Relaxed structures from a DFT study of the C54 TiSi2(001) / 11.9 C atoms per nm² / C54 TiSi2(001) junction

They can include metastable forms and reference structures, such as a clean host or a free molecule. Learned potentials proposed many of the starting structures, and made any amorphous part.

One of the parted halves (C5Si30Ti15), relaxed in r2SCAN with the first 18 atoms held:
50
Lattice="8.2279 0 0 -4.1139 7.1682 0 0 0 36" pbc="T T F"
Ti 2.057 1.195 6.5
Si 4.834 1.195 6.5
Si 7.508 1.195 6.5
Ti -2.057 3.584 6.5
Si 0.72 3.584 6.5
Si 3.394 3.584 6.5
Si -3.394 5.973 6.5
Si -0.72 5.973 6.5
Ti 2.057 5.973 6.5
Ti 0 0 8.63
Si 2.777 0 8.63
Si 5.451 0 8.63
Si -1.337 2.389 8.63
Si 1.337 2.389 8.63
Ti 4.114 2.389 8.63
Ti 0 4.779 8.63
Si 2.777 4.779 8.63
Si 5.451 4.779 8.63
Si 0.727 1.203 10.788
Si 3.407 1.166 10.78
Ti 6.177 1.19 10.751
Si -0.717 3.568 10.793
Ti 2.045 3.605 10.778
Si 4.838 3.578 10.772
Ti -2.054 5.968 10.771
Si 0.724 5.992 10.792
Si 3.365 5.982 10.771
Si 6.863 0.039 12.886
Si 5.461 2.344 12.904
Si 2.782 2.391 12.864
Si -1.323 4.714 12.879
Si 1.253 4.832 12.883
Ti 4.146 4.772 12.934
Si -2.788 7.138 12.91
Ti 4.085 0.016 13.004
Ti 0.033 2.365 12.985
Ti 2.04 1.204 14.94
C 3.683 5.002 14.93
Si 3.438 3.26 15
Si 4.957 1.414 15.112
Ti -1.83 3.498 15.086
Ti 1.911 5.983 15.124
Si 7.437 0.882 15.189
C -0.005 2.476 15.207
C -0.219 7.148 15.262
Si -3.157 6.035 15.398
Si 1.251 3.467 16.017
C -2.056 5.003 16.396
Si -0.467 5.751 16.38
C 1.111 5.046 16.753

One of the parted halves (C2Si30Ti15), relaxed in r2SCAN with the first 18 atoms held:
47
Lattice="8.2279 0 0 -4.1139 7.1682 0 0 0 36" pbc="T T F"
Si 0.591 1.208 24.291
Ti 3.368 1.208 24.291
Si 6.145 1.208 24.291
Ti -0.746 3.598 24.291
Si 2.031 3.598 24.291
Si 4.705 3.598 24.291
Si -2.083 5.987 24.291
Si 0.591 5.987 24.291
Ti 3.368 5.987 24.291
Ti 1.311 0.014 26.421
Si 4.088 0.014 26.421
Si 6.762 0.014 26.421
Si -0.026 2.403 26.421
Si 2.648 2.403 26.421
Ti 5.425 2.403 26.421
Si -1.466 4.792 26.421
Ti 1.311 4.792 26.421
Si 4.088 4.792 26.421
C 3.271 3.65 17.469
C -0.651 5.935 17.47
Si 6.849 0.102 17.808
Si 4.345 0.245 17.803
Si 2.39 2.171 17.802
Si -0.113 2.315 17.808
Si -1.531 4.466 17.846
Si 4.152 5.119 17.846
Ti 5.209 2.528 17.918
Ti 1.31 4.792 17.94
Ti -2.588 7.057 17.918
Ti 3.325 3.614 19.922
Ti -0.704 5.97 19.922
Si 2.027 1.197 20.036
Si 4.709 1.219 20.036
Si 0.555 3.545 19.978
Si 2.066 6.04 19.978
Ti 7.482 1.208 20.051
Si 6.118 3.595 20.054
Si 4.732 5.99 20.054
Si 4.065 2.438 22.13
Si -0.002 4.796 22.117
Si 2.624 4.789 22.117
Si -1.443 7.147 22.13
Ti 5.435 0.017 22.153
Si 8.218 0 22.163
Ti 1.301 2.4 22.153
Si 6.746 2.417 22.163
Ti 5.425 4.792 22.174
